Relaxed structures from a DFT study of Sb on W's site in free-standing monolayer 2H-WS2

They can include metastable forms and reference structures, such as a clean host or a free molecule. Learned potentials proposed many of the starting structures, and made any amorphous part.

A slab (S72SbW35, charge +2, net moment 1 μB), relaxed in r2SCAN+rVV10:
108
Lattice="19.0199 0 0 -9.5099 16.4717 0 0 0 19" pbc="T T F"
S 6.355 1.833 7.933
S 9.509 1.833 7.931
S 12.664 1.835 7.935
S -0.008 1.983 7.941
S 1.599 4.648 7.913
S 4.766 4.582 7.934
S 7.928 4.577 7.934
S 11.09 4.577 7.934
S 14.252 4.584 7.935
S -1.602 4.653 7.913
S -3.177 7.337 7.932
S 0 7.345 7.936
S 3.176 7.335 7.932
S 6.343 7.318 7.929
S 9.509 7.315 7.934
S 12.676 7.318 7.93
S -4.743 10.05 7.932
S -1.58 10.066 7.93
S 1.581 10.066 7.929
S 4.744 10.051 7.932
S 7.923 10.051 7.933
S 11.098 10.05 7.933
S -6.28 12.758 7.914
S -3.144 12.795 7.934
S 0.001 12.804 7.93
S 3.147 12.796 7.935
S 6.283 12.762 7.914
S 9.508 12.8 7.95
S -7.779 15.473 7.937
S -4.677 15.529 7.914
S 4.676 15.53 7.913
S 7.784 15.485 7.94
S -1.566 15.552 7.932
S 1.566 15.552 7.933
S 3.177 1.835 7.951
S 15.839 1.835 7.954
W 9.51 0.004 9.5
W 7.932 2.746 9.499
W 11.085 2.747 9.5
W 4.772 2.751 9.499
W 14.247 2.753 9.501
W -1.632 2.877 9.5
W 1.631 2.871 9.499
W -3.182 5.516 9.5
W -0.001 5.52 9.5
W 3.18 5.513 9.499
W 6.345 5.496 9.499
W 9.509 5.49 9.499
W 12.672 5.497 9.5
W -1.589 8.249 9.5
W 1.589 8.248 9.499
W 4.76 8.231 9.499
W 7.922 8.227 9.498
W 11.097 8.227 9.499
W 14.26 8.232 9.5
W -6.323 10.957 9.499
W -3.158 10.969 9.5
W 0.001 10.978 9.5
W 3.16 10.969 9.499
W 6.324 10.96 9.498
W 9.511 10.962 9.498
W -7.837 13.622 9.499
W 7.839 13.623 9.499
W -4.723 13.707 9.499
W -1.57 13.72 9.5
W 1.57 13.72 9.5
W 4.726 13.71 9.5
W -6.204 16.443 9.499
W 6.199 16.444 9.5
Sb -9.5 16.461 9.499
W -3.14 16.467 9.499
W 3.139 16.467 9.501
S 3.177 1.835 11.047
S 15.84 1.834 11.046
S 9.508 12.8 11.048
S 6.354 1.834 11.065
S 9.508 1.833 11.069
S 12.664 1.835 11.066
S -0.007 1.982 11.057
S 1.599 4.648 11.085
S 4.766 4.582 11.064
S 7.928 4.577 11.064
S 11.09 4.577 11.065
S 14.251 4.584 11.065
S -1.602 4.653 11.087
S -3.177 7.337 11.067
S 0 7.345 11.064
S 3.177 7.335 11.066
S 6.343 7.318 11.068
S 9.509 7.316 11.064
S 12.675 7.319 11.068
S -4.744 10.051 11.067
S -1.58 10.067 11.07
S 1.582 10.066 11.07
S 4.745 10.051 11.066
S 7.923 10.051 11.063
S 11.097 10.05 11.065
S -6.281 12.758 11.084
S -3.145 12.795 11.065
S 0 12.803 11.07
S 3.147 12.796 11.064
S 6.283 12.761 11.084
S -7.78 15.473 11.061
S -4.678 15.53 11.084
S 4.676 15.53 11.087
S 7.785 15.484 11.058
S -1.567 15.552 11.067
S 1.565 15.552 11.068

A slab (S72SbW35, charge +2, net moment 3 μB), relaxed in r2SCAN+rVV10:
108
Lattice="19.0199 0 0 -9.5099 16.4717 0 0 0 19" pbc="T T F"
S 6.35 1.835 7.938
S 9.506 1.833 7.932
S 12.663 1.835 7.931
S 15.84 1.834 7.948
S -0.003 1.983 7.937
S -1.602 4.647 7.915
S 1.598 4.644 7.92
S 4.765 4.582 7.94
S 7.926 4.576 7.938
S 11.087 4.577 7.935
S 14.25 4.584 7.933
S -3.18 7.335 7.935
S -0.002 7.343 7.94
S 3.175 7.332 7.938
S 6.34 7.315 7.935
S 9.507 7.314 7.937
S 12.673 7.317 7.932
S 4.743 10.048 7.935
S 7.921 10.048 7.935
S 11.094 10.049 7.935
S -4.749 10.051 7.935
S -1.584 10.066 7.933
S 1.578 10.064 7.933
S -6.288 12.761 7.916
S -3.152 12.797 7.938
S -0.004 12.804 7.932
S 3.144 12.795 7.935
S 6.283 12.759 7.913
S 9.508 12.797 7.949
S -7.79 15.476 7.937
S -4.688 15.532 7.918
S 4.681 15.53 7.911
S 7.789 15.479 7.932
S -1.573 15.554 7.935
S 1.564 15.553 7.931
S 3.177 1.834 7.954
W 9.507 0.005 9.5
W 7.931 2.745 9.503
W 11.084 2.745 9.499
W 4.77 2.753 9.506
W 14.245 2.753 9.497
W -1.634 2.868 9.5
W 1.629 2.865 9.504
W -0.003 5.517 9.503
W 3.178 5.51 9.506
W 6.343 5.495 9.505
W 9.507 5.489 9.502
W 12.672 5.495 9.5
W 15.836 5.512 9.5
W -1.592 8.247 9.502
W 1.587 8.246 9.504
W 4.758 8.23 9.504
W 7.92 8.225 9.503
W 11.095 8.226 9.502
W 14.256 8.231 9.501
W -3.163 10.969 9.501
W -0.003 10.979 9.502
W 3.158 10.968 9.501
W 6.324 10.958 9.5
W 9.507 10.958 9.501
W 12.691 10.959 9.501
W -7.845 13.622 9.501
W 7.84 13.622 9.497
W -4.733 13.71 9.502
W -1.575 13.721 9.501
W 1.569 13.721 9.499
W 4.726 13.709 9.497
W -6.212 16.449 9.504
W 6.206 16.447 9.495
Sb -9.508 16.466 9.498
W -3.148 16.468 9.503
W 3.142 16.468 9.496
S 15.838 1.831 11.046
S 3.176 1.833 11.055
S 6.352 1.834 11.07
S 9.509 1.832 11.07
S 12.664 1.833 11.063
S -0.007 1.98 11.065
S -1.604 4.646 11.087
S 1.596 4.644 11.089
S 4.765 4.582 11.072
S 7.928 4.575 11.069
S 11.089 4.575 11.066
S 14.25 4.581 11.065
S -3.181 7.333 11.068
S -0.003 7.343 11.067
S 3.175 7.333 11.071
S 6.341 7.317 11.073
S 9.508 7.314 11.068
S 12.674 7.316 11.07
S 7.921 10.05 11.067
S 11.093 10.049 11.067
S -4.749 10.051 11.068
S -1.584 10.066 11.071
S 1.579 10.067 11.071
S 4.744 10.052 11.069
S -6.288 12.761 11.087
S -3.151 12.797 11.065
S -0.002 12.806 11.069
S 3.146 12.797 11.063
S 6.283 12.762 11.083
S 9.505 12.799 11.051
S -7.793 15.476 11.066
S -4.687 15.531 11.089
S 4.682 15.531 11.082
S 7.787 15.479 11.061
S -1.57 15.553 11.068
S 1.567 15.554 11.065

A slab (S72SbW35, net moment 1 μB), relaxed in r2SCAN+rVV10:
108
Lattice="19.0199 0 0 -9.5099 16.4717 0 0 0 19" pbc="T T F"
S 6.354 1.832 7.938
S 9.511 1.833 7.935
S 12.668 1.832 7.937
S 4.762 4.583 7.939
S 7.928 4.578 7.936
S 11.094 4.578 7.936
S 14.26 4.581 7.939
S -1.595 4.655 7.915
S 1.599 4.657 7.917
S -3.175 7.34 7.932
S 3.176 7.342 7.932
S 6.343 7.32 7.935
S 9.511 7.318 7.935
S 12.678 7.32 7.934
S 0 7.35 7.934
S -4.744 10.056 7.931
S -1.581 10.067 7.93
S 1.58 10.067 7.931
S 4.743 10.055 7.931
S 7.92 10.055 7.937
S 11.1 10.056 7.938
S -6.297 12.773 7.927
S -3.145 12.793 7.933
S -0.001 12.8 7.93
S 3.143 12.791 7.933
S 6.294 12.769 7.927
S 9.51 12.791 7.94
S -7.737 15.5 7.928
S -4.655 15.524 7.918
S -1.559 15.547 7.931
S 1.56 15.546 7.931
S 4.654 15.522 7.917
S 7.73 15.489 7.924
S 3.172 1.834 7.964
S 15.855 1.83 7.965
S 0.005 1.959 7.973
W 9.51 -0.001 9.5
W 4.767 2.749 9.5
W 7.932 2.749 9.5
W 11.09 2.748 9.499
W 14.256 2.747 9.5
W -1.608 2.876 9.501
W 1.614 2.876 9.501
W -3.176 5.523 9.499
W 0.001 5.532 9.5
W 3.179 5.527 9.5
W 6.345 5.495 9.5
W 9.511 5.492 9.499
W 12.677 5.494 9.499
W -4.757 8.238 9.499
W 4.757 8.238 9.499
W 7.926 8.23 9.499
W 11.095 8.229 9.499
W -1.588 8.251 9.499
W 1.589 8.251 9.5
W -6.317 10.962 9.499
W -3.159 10.969 9.499
W -0.001 10.978 9.499
W 3.158 10.969 9.5
W 6.316 10.959 9.5
W 9.509 10.966 9.499
W 7.875 13.634 9.5
W 11.141 13.639 9.5
W -4.714 13.706 9.5
W -1.568 13.717 9.499
W 1.568 13.716 9.5
W 4.712 13.704 9.5
Sb 9.504 16.306 9.502
W -6.19 16.43 9.501
W 6.187 16.425 9.501
W -3.123 16.461 9.5
W 3.124 16.461 9.5
S 3.172 1.834 11.037
S 15.854 1.83 11.036
S 0.005 1.96 11.029
S 6.355 1.832 11.062
S 9.511 1.833 11.064
S 12.668 1.832 11.062
S 4.763 4.584 11.061
S 7.929 4.578 11.062
S 11.094 4.578 11.062
S 14.26 4.581 11.06
S -1.596 4.656 11.085
S 1.599 4.658 11.084
S -3.176 7.341 11.066
S 3.176 7.343 11.067
S 6.343 7.32 11.064
S 9.511 7.318 11.063
S 12.678 7.32 11.063
S 0 7.351 11.065
S -4.744 10.056 11.067
S -1.581 10.067 11.068
S 1.58 10.067 11.068
S 4.743 10.055 11.068
S 7.92 10.055 11.061
S 11.1 10.055 11.06
S -6.296 12.772 11.073
S -3.144 12.792 11.065
S -0.001 12.8 11.069
S 3.142 12.791 11.066
S 6.294 12.768 11.073
S 9.51 12.79 11.06
S -7.736 15.499 11.074
S -4.655 15.524 11.083
S -1.559 15.546 11.069
S 1.559 15.546 11.068
S 4.653 15.521 11.084
S 7.729 15.488 11.078

A slab (S72SbW35, charge +1, net moment 2 μB), relaxed in r2SCAN+rVV10:
108
Lattice="19.0199 0 0 -9.5099 16.4717 0 0 0 19" pbc="T T F"
S 3.205 1.849 7.949
S 6.366 1.836 7.937
S 9.517 1.835 7.934
S 12.672 1.833 7.936
S 0.028 1.979 7.946
S -1.589 4.646 7.914
S 4.774 4.594 7.936
S 7.937 4.581 7.933
S 11.099 4.579 7.937
S 14.262 4.579 7.937
S 1.612 4.653 7.919
S -3.173 7.335 7.934
S 0.003 7.346 7.935
S 3.178 7.343 7.929
S 6.348 7.323 7.933
S 9.516 7.321 7.936
S 12.682 7.32 7.932
S 4.739 10.05 7.932
S -4.743 10.055 7.934
S -1.582 10.067 7.931
S 1.577 10.067 7.931
S 7.924 10.056 7.935
S 11.098 10.061 7.937
S 6.267 12.749 7.916
S -6.28 12.771 7.915
S -3.145 12.8 7.936
S -0.003 12.803 7.932
S 3.137 12.792 7.934
S -7.782 15.505 7.947
S -4.673 15.54 7.92
S 4.665 15.523 7.916
S 7.745 15.452 7.934
S -1.56 15.551 7.93
S 1.564 15.55 7.933
S 15.855 1.825 7.957
S 9.51 12.817 7.957
W 9.511 0.002 9.501
W 11.096 2.748 9.5
W 14.257 2.746 9.5
W 4.782 2.76 9.499
W 7.942 2.754 9.5
W -1.611 2.868 9.499
W 1.649 2.86 9.498
W -3.172 5.512 9.5
W 0.008 5.524 9.499
W 3.188 5.532 9.499
W 6.356 5.499 9.499
W 9.516 5.493 9.5
W 12.682 5.497 9.5
W -1.586 8.249 9.5
W 1.591 8.249 9.5
W 4.759 8.234 9.499
W 7.928 8.234 9.499
W 11.102 8.233 9.5
W 14.264 8.234 9.5
W -6.321 10.968 9.5
W -3.158 10.972 9.5
W -0.003 10.978 9.501
W 3.155 10.968 9.5
W 6.317 10.952 9.5
W 9.508 10.972 9.5
W -7.831 13.641 9.499
W 7.815 13.619 9.5
W -4.721 13.715 9.5
W -1.569 13.724 9.501
W 1.567 13.719 9.501
W 4.711 13.7 9.501
W 6.194 16.429 9.501
W -6.208 16.469 9.499
W -3.125 16.465 9.5
W 3.135 16.465 9.501
Sb 9.499 16.465 9.498
S 3.205 1.849 11.048
S 15.856 1.826 11.043
S 9.51 12.817 11.043
S 6.366 1.836 11.062
S 9.516 1.836 11.066
S 12.672 1.833 11.065
S 0.028 1.978 11.051
S -1.589 4.645 11.084
S 4.774 4.594 11.061
S 7.937 4.581 11.065
S 11.099 4.579 11.063
S 14.263 4.579 11.063
S 1.613 4.653 11.078
S -3.172 7.334 11.066
S 0.003 7.346 11.064
S 3.179 7.343 11.069
S 6.348 7.322 11.065
S 9.516 7.321 11.063
S 12.681 7.321 11.067
S 4.74 10.049 11.068
S -4.744 10.055 11.066
S -1.582 10.067 11.07
S 1.577 10.066 11.069
S 7.924 10.056 11.064
S 11.097 10.061 11.062
S 6.267 12.748 11.085
S -6.28 12.771 11.085
S -3.146 12.8 11.065
S -0.003 12.803 11.07
S 3.137 12.791 11.068
S -7.782 15.506 11.051
S -4.674 15.54 11.079
S 4.665 15.523 11.086
S 7.747 15.452 11.066
S -1.561 15.552 11.071
S 1.564 15.55 11.069

A slab (S72SbW35, charge +1), relaxed in r2SCAN+rVV10:
108
Lattice="19.0199 0 0 -9.5099 16.4717 0 0 0 19" pbc="T T F"
S 6.351 1.834 7.936
S 9.508 1.834 7.933
S 12.664 1.834 7.935
S 4.761 4.579 7.939
S 7.925 4.579 7.936
S 11.091 4.579 7.936
S 14.255 4.579 7.939
S -1.599 4.667 7.909
S 1.596 4.668 7.908
S -3.18 7.342 7.933
S 3.176 7.342 7.933
S 6.342 7.32 7.933
S 9.508 7.317 7.933
S 12.674 7.32 7.933
S -0.002 7.352 7.936
S -4.746 10.054 7.93
S -1.583 10.067 7.929
S 1.579 10.067 7.929
S 4.742 10.054 7.929
S 7.918 10.054 7.935
S 11.098 10.054 7.935
S -6.299 12.77 7.927
S -3.143 12.789 7.931
S -0.002 12.798 7.928
S 3.14 12.79 7.931
S 6.295 12.771 7.927
S 9.508 12.786 7.934
S -7.718 15.499 7.921
S -4.645 15.518 7.912
S -1.56 15.547 7.931
S 1.556 15.547 7.931
S 4.642 15.519 7.912
S 7.716 15.501 7.921
S 3.151 1.833 7.969
S 15.863 1.834 7.968
S -0.002 1.972 7.97
W 9.508 0.001 9.499
W 4.761 2.745 9.5
W 7.93 2.749 9.5
W 11.086 2.749 9.5
W 14.254 2.745 9.5
W -1.606 2.902 9.5
W 1.6 2.904 9.5
W -3.181 5.522 9.5
W -0.002 5.53 9.5
W 3.178 5.522 9.5
W 6.342 5.497 9.5
W 9.508 5.492 9.499
W 12.674 5.497 9.5
W 4.758 8.238 9.499
W 7.924 8.229 9.499
W 11.092 8.229 9.499
W 14.258 8.237 9.499
W -1.592 8.253 9.5
W 1.588 8.253 9.5
W -6.32 10.959 9.498
W -3.162 10.968 9.499
W -0.002 10.976 9.499
W 3.158 10.968 9.499
W 6.316 10.959 9.498
W 9.508 10.963 9.498
W 7.882 13.64 9.497
W 11.134 13.639 9.498
W -4.711 13.704 9.499
W -1.568 13.715 9.499
W 1.565 13.715 9.499
W 4.708 13.704 9.498
Sb 9.508 16.269 9.497
W -6.176 16.411 9.499
W 6.174 16.412 9.498
W -3.125 16.465 9.499
W 3.122 16.465 9.499
S 3.151 1.832 11.03
S 15.864 1.833 11.031
S -0.002 1.97 11.027
S 6.351 1.834 11.064
S 9.508 1.833 11.066
S 12.664 1.834 11.064
S 4.762 4.579 11.061
S 7.925 4.579 11.063
S 11.091 4.579 11.063
S 14.254 4.579 11.06
S -1.6 4.667 11.091
S 1.596 4.668 11.092
S -3.18 7.342 11.067
S 3.177 7.343 11.066
S 6.343 7.321 11.065
S 9.508 7.318 11.064
S 12.673 7.321 11.066
S -0.002 7.352 11.064
S -4.747 10.055 11.068
S -1.583 10.068 11.069
S 1.58 10.068 11.069
S 4.743 10.055 11.068
S 7.918 10.054 11.061
S 11.098 10.054 11.061
S -6.3 12.771 11.07
S -3.144 12.79 11.066
S -0.002 12.799 11.07
S 3.14 12.79 11.066
S 6.296 12.771 11.069
S 9.508 12.786 11.061
S -7.72 15.499 11.074
S -4.645 15.518 11.086
S -1.56 15.547 11.068
S 1.557 15.547 11.067
S 4.642 15.518 11.085
S 7.717 15.5 11.074

A slab (S72SbW35, charge +1, net moment 2 μB), relaxed in HSE06:
108
Lattice="18.9535 0 0 -9.4768 16.4142 0 0 0 19" pbc="T T F"
S 3.201 1.848 7.948
S 6.343 1.828 7.942
S 9.48 1.827 7.938
S 12.624 1.825 7.939
S -1.586 4.625 7.918
S 1.604 4.624 7.927
S 4.755 4.578 7.941
S 7.907 4.565 7.938
S 11.057 4.562 7.941
S 14.209 4.562 7.941
S -3.165 7.307 7.939
S 0 7.315 7.94
S 3.163 7.313 7.934
S 6.323 7.296 7.938
S 9.479 7.295 7.941
S 12.634 7.294 7.937
S -4.732 10.021 7.939
S -1.581 10.03 7.935
S 1.568 10.029 7.935
S 4.72 10.013 7.937
S 7.893 10.02 7.94
S 11.055 10.024 7.942
S -6.265 12.728 7.919
S 3.124 12.746 7.938
S 6.243 12.705 7.919
S -3.142 12.757 7.94
S -0.007 12.758 7.935
S 7.726 15.403 7.946
S -4.671 15.491 7.928
S -1.562 15.496 7.934
S 1.555 15.495 7.937
S 4.648 15.467 7.919
S 15.795 1.817 7.963
S 0.02 1.959 7.952
S 9.471 12.77 7.963
S -7.77 15.451 7.953
Sb 0.012 0.006 9.503
W 3.277 0.015 9.5
W 9.474 0.001 9.499
W 7.912 2.744 9.5
W 11.054 2.737 9.5
W 14.201 2.737 9.5
W 1.651 2.831 9.5
W 4.767 2.752 9.5
W -1.61 2.856 9.5
W -3.163 5.489 9.499
W 0.004 5.498 9.499
W 3.172 5.508 9.499
W 6.332 5.48 9.5
W 9.48 5.473 9.5
W 12.635 5.476 9.5
W -1.583 8.217 9.499
W 1.582 8.217 9.499
W 4.738 8.204 9.5
W 7.897 8.204 9.5
W 11.06 8.204 9.5
W 14.211 8.205 9.5
W -6.305 10.931 9.5
W -3.152 10.935 9.5
W -0.007 10.939 9.499
W 3.141 10.928 9.5
W 6.292 10.915 9.5
W 9.471 10.929 9.5
W -7.808 13.592 9.501
W 7.785 13.571 9.501
W -4.713 13.668 9.5
W -1.57 13.675 9.5
W 1.558 13.67 9.499
W 4.693 13.652 9.5
W -3.121 16.407 9.5
W 3.122 16.405 9.5
W 6.168 16.37 9.501
S 15.794 1.818 11.038
S 0.019 1.961 11.049
S 9.471 12.769 11.039
S -7.769 15.451 11.049
S 3.201 1.848 11.052
S 6.343 1.828 11.058
S 9.48 1.827 11.061
S 12.624 1.825 11.06
S -1.586 4.626 11.081
S 1.604 4.624 11.072
S 4.755 4.579 11.058
S 7.907 4.565 11.061
S 11.057 4.562 11.058
S 14.209 4.562 11.058
S -3.164 7.307 11.06
S 0 7.315 11.058
S 3.163 7.313 11.065
S 6.322 7.296 11.061
S 9.479 7.294 11.059
S 12.634 7.294 11.062
S -4.731 10.02 11.06
S -1.581 10.03 11.064
S 1.568 10.029 11.063
S 4.719 10.013 11.063
S 7.892 10.019 11.061
S 11.055 10.024 11.059
S -6.264 12.728 11.082
S 3.123 12.746 11.062
S 6.242 12.705 11.082
S -3.141 12.757 11.059
S -0.007 12.757 11.063
S 7.725 15.403 11.056
S -4.67 15.491 11.073
S -1.561 15.496 11.065
S 1.555 15.495 11.062
S 4.648 15.468 11.082

A slab (S72SbW35, charge +1), relaxed in HSE06:
108
Lattice="18.9535 0 0 -9.4768 16.4142 0 0 0 19" pbc="T T F"
S 6.334 1.828 7.943
S 9.477 1.828 7.943
S 12.619 1.828 7.942
S 4.749 4.564 7.947
S 7.901 4.563 7.946
S 11.054 4.564 7.946
S 14.206 4.565 7.946
S -1.592 4.657 7.912
S 1.593 4.657 7.912
S -3.167 7.318 7.94
S 0 7.329 7.942
S 3.168 7.318 7.94
S 6.323 7.294 7.941
S 9.477 7.29 7.942
S 12.632 7.294 7.941
S -4.726 10.019 7.936
S -1.575 10.032 7.937
S 1.575 10.032 7.937
S 4.726 10.018 7.935
S 7.891 10.015 7.94
S 11.063 10.016 7.94
S -6.273 12.725 7.93
S -3.129 12.744 7.937
S 3.128 12.744 7.936
S 6.273 12.723 7.928
S 9.477 12.735 7.935
S 0 12.753 7.936
S -7.685 15.444 7.923
S 7.683 15.442 7.921
S -4.621 15.463 7.915
S -1.551 15.492 7.938
S 1.55 15.492 7.938
S 4.62 15.463 7.915
S 3.145 1.829 7.973
S 15.808 1.83 7.972
S 0.001 1.973 7.973
W 9.477 0.001 9.504
W 4.75 2.736 9.501
W 7.904 2.739 9.505
W 11.05 2.739 9.504
W 14.204 2.736 9.5
W -1.597 2.899 9.497
W 1.597 2.9 9.497
W -3.168 5.505 9.502
W 0.001 5.514 9.501
W 3.169 5.504 9.502
W 6.322 5.478 9.504
W 9.477 5.473 9.505
W 12.632 5.478 9.504
W -1.585 8.225 9.503
W 1.585 8.225 9.503
W 4.744 8.209 9.502
W 7.899 8.2 9.502
W 11.056 8.2 9.502
W 14.21 8.209 9.502
W -6.295 10.921 9.498
W -3.148 10.93 9.501
W 0 10.939 9.503
W 3.148 10.93 9.501
W 6.295 10.92 9.497
W 9.477 10.923 9.496
W 7.857 13.589 9.492
W 11.096 13.59 9.493
W -4.692 13.656 9.498
W -1.561 13.667 9.502
W 1.561 13.667 9.501
W 4.691 13.656 9.497
Sb 9.475 16.219 9.488
W -6.153 16.349 9.495
W 6.154 16.349 9.493
W -3.111 16.408 9.501
W 3.11 16.408 9.501
S 3.141 1.825 11.022
S 15.812 1.825 11.021
S 0.001 1.969 11.016
S 6.331 1.827 11.063
S 9.477 1.827 11.066
S 12.623 1.826 11.062
S 4.747 4.563 11.059
S 7.9 4.563 11.064
S 11.055 4.564 11.064
S 14.207 4.563 11.058
S -1.591 4.653 11.088
S 1.592 4.653 11.088
S -3.167 7.317 11.065
S 0 7.328 11.063
S 3.168 7.317 11.065
S 6.323 7.296 11.065
S 9.477 7.293 11.064
S 12.631 7.296 11.065
S -4.728 10.021 11.065
S -1.576 10.033 11.068
S 1.576 10.033 11.068
S 4.729 10.021 11.065
S 7.892 10.02 11.057
S 11.062 10.02 11.057
S -6.277 12.727 11.063
S -3.132 12.746 11.064
S 3.132 12.745 11.063
S 6.276 12.726 11.062
S 9.476 12.739 11.052
S 0 12.754 11.069
S -7.691 15.445 11.06
S 7.688 15.443 11.059
S -4.627 15.463 11.081
S -1.553 15.492 11.067
S 1.553 15.492 11.066
S 4.627 15.463 11.079

A slab (S72SbW35, net moment 1 μB), relaxed in HSE06:
108
Lattice="18.9535 0 0 -9.4768 16.4142 0 0 0 19" pbc="T T F"
S 6.337 1.826 7.943
S 9.48 1.825 7.94
S 12.629 1.824 7.941
S -1.584 4.635 7.918
S 1.601 4.64 7.925
S 4.75 4.574 7.943
S 7.905 4.562 7.94
S 11.059 4.559 7.942
S 14.214 4.56 7.943
S -3.164 7.312 7.939
S 0.001 7.324 7.939
S 3.164 7.319 7.935
S 6.322 7.294 7.94
S 9.48 7.291 7.94
S 12.636 7.292 7.939
S -4.73 10.023 7.937
S -1.579 10.034 7.936
S 1.571 10.033 7.936
S 4.722 10.017 7.935
S 7.89 10.015 7.942
S 11.062 10.018 7.943
S -6.284 12.735 7.93
S 3.129 12.746 7.938
S 6.267 12.714 7.93
S 9.475 12.737 7.946
S -3.143 12.754 7.94
S -0.005 12.758 7.935
S 7.711 15.41 7.931
S -7.757 15.465 7.95
S -4.66 15.481 7.925
S -1.559 15.494 7.935
S 1.556 15.493 7.937
S 4.644 15.463 7.919
S 3.181 1.84 7.96
S 15.808 1.814 7.97
S 0.024 1.963 7.972
W 9.475 -0.001 9.5
W 4.758 2.747 9.5
W 7.909 2.74 9.5
W 11.056 2.735 9.5
W 14.209 2.735 9.5
W -1.595 2.869 9.5
W 1.634 2.855 9.5
W -3.161 5.496 9.5
W 0.004 5.512 9.5
W 3.171 5.515 9.5
W 6.328 5.476 9.5
W 9.481 5.471 9.5
W 12.638 5.473 9.5
W -4.74 8.209 9.5
W -1.582 8.222 9.5
W 1.583 8.223 9.5
W 4.739 8.209 9.5
W 7.899 8.198 9.5
W 11.059 8.198 9.5
W -6.299 10.928 9.5
W -3.152 10.934 9.5
W -0.005 10.942 9.5
W 3.145 10.93 9.5
W 6.29 10.914 9.5
W 9.473 10.922 9.5
W 7.844 13.571 9.5
W 11.091 13.593 9.5
W -4.712 13.666 9.5
W -1.569 13.672 9.5
W 1.561 13.668 9.5
W 4.695 13.652 9.5
Sb 9.452 16.305 9.503
W -6.19 16.402 9.5
W -3.118 16.404 9.5
W 3.121 16.404 9.5
W 6.168 16.356 9.5
S 3.181 1.84 11.04
S 15.808 1.814 11.03
S 0.024 1.964 11.029
S 6.337 1.826 11.057
S 9.48 1.825 11.06
S 12.629 1.824 11.059
S -1.584 4.636 11.082
S 1.601 4.641 11.075
S 4.75 4.575 11.056
S 7.905 4.562 11.059
S 11.059 4.559 11.057
S 14.214 4.561 11.057
S -3.164 7.312 11.06
S 0.001 7.325 11.06
S 3.165 7.32 11.065
S 6.322 7.294 11.059
S 9.48 7.291 11.059
S 12.636 7.292 11.06
S -4.73 10.023 11.062
S -1.579 10.034 11.064
S 1.571 10.033 11.063
S 4.722 10.017 11.064
S 7.89 10.015 11.058
S 11.062 10.018 11.056
S -6.284 12.734 11.07
S 3.129 12.745 11.062
S 6.266 12.714 11.069
S 9.475 12.736 11.054
S -3.143 12.754 11.059
S -0.005 12.758 11.064
S 7.709 15.409 11.071
S -7.756 15.464 11.052
S -4.659 15.48 11.075
S -1.559 15.494 11.064
S 1.556 15.493 11.062
S 4.643 15.463 11.081

A slab (S72SbW35, charge +2, net moment 1 μB), relaxed in HSE06:
108
Lattice="18.9535 0 0 -9.4768 16.4142 0 0 0 19" pbc="T T F"
S 6.335 1.829 7.939
S 9.477 1.828 7.936
S 12.621 1.83 7.939
S -0.003 1.973 7.949
S -1.594 4.636 7.917
S 1.595 4.633 7.918
S 4.752 4.569 7.94
S 7.902 4.562 7.94
S 11.053 4.563 7.939
S 14.204 4.571 7.939
S -3.164 7.313 7.937
S 0.002 7.321 7.941
S 3.167 7.311 7.938
S 6.322 7.294 7.936
S 9.478 7.291 7.94
S 12.634 7.294 7.936
S -4.725 10.017 7.937
S -1.573 10.033 7.935
S 1.578 10.033 7.935
S 4.73 10.018 7.938
S 7.897 10.016 7.94
S 11.061 10.016 7.939
S -6.258 12.715 7.918
S 6.263 12.718 7.918
S -3.134 12.753 7.94
S 0.002 12.762 7.935
S 3.139 12.754 7.941
S -7.76 15.424 7.947
S 7.767 15.432 7.949
S -4.663 15.478 7.918
S -1.56 15.5 7.937
S 1.563 15.5 7.937
S 4.665 15.478 7.917
S 3.171 1.832 7.957
S 15.783 1.831 7.958
S 9.477 12.754 7.958
W 9.478 0.005 9.5
W 4.76 2.746 9.5
W 7.907 2.738 9.5
W 11.048 2.739 9.5
W 14.196 2.748 9.5
W -1.626 2.868 9.5
W 1.629 2.864 9.5
W -3.168 5.498 9.5
W 0.001 5.501 9.5
W 3.169 5.495 9.5
W 6.325 5.478 9.5
W 9.478 5.472 9.5
W 12.63 5.479 9.5
W -1.581 8.221 9.5
W 1.585 8.221 9.5
W 4.745 8.204 9.5
W 7.896 8.199 9.5
W 11.06 8.2 9.5
W 14.212 8.205 9.5
W -6.299 10.921 9.5
W -3.146 10.933 9.5
W 0.002 10.943 9.5
W 3.151 10.933 9.5
W 6.303 10.924 9.5
W 9.48 10.921 9.5
W -7.807 13.574 9.5
W 7.812 13.573 9.5
W -4.709 13.663 9.5
W -1.564 13.675 9.5
W 1.567 13.675 9.5
W 4.714 13.665 9.5
Sb -9.47 16.411 9.5
W -6.181 16.39 9.5
W -3.13 16.411 9.5
W 3.132 16.411 9.5
W 6.181 16.39 9.5
S 3.171 1.832 11.043
S 15.783 1.831 11.042
S 9.477 12.754 11.043
S 6.335 1.829 11.062
S 9.478 1.828 11.064
S 12.621 1.83 11.061
S -0.003 1.973 11.052
S -1.594 4.636 11.083
S 1.595 4.633 11.083
S 4.752 4.569 11.061
S 7.902 4.562 11.061
S 11.053 4.562 11.061
S 14.204 4.571 11.061
S -3.164 7.312 11.063
S 0.002 7.321 11.059
S 3.167 7.311 11.063
S 6.322 7.294 11.065
S 9.478 7.291 11.061
S 12.634 7.294 11.064
S -4.725 10.017 11.063
S -1.573 10.033 11.065
S 1.578 10.033 11.065
S 4.73 10.018 11.063
S 7.897 10.016 11.061
S 11.061 10.016 11.062
S -6.258 12.715 11.082
S 6.263 12.718 11.083
S -3.134 12.753 11.06
S 0.002 12.762 11.065
S 3.139 12.754 11.06
S -7.76 15.424 11.054
S 7.767 15.432 11.052
S -4.663 15.478 11.082
S -1.56 15.5 11.063
S 1.563 15.5 11.063
S 4.665 15.479 11.083
